Relaxed crystal structures

CaCoSi (P4/nmm), relaxed in PBEsol:
{"group": "P4/nmm", "origin": 2, "cell": {"a": 3.869, "c": 7.232}, "sites": [["Ca", "2c", 0.25, 0.25, 0.6784], ["Co", "2a", 0.75, 0.25, 0], ["Si", "2c", 0.25, 0.25, 0.1632]]}
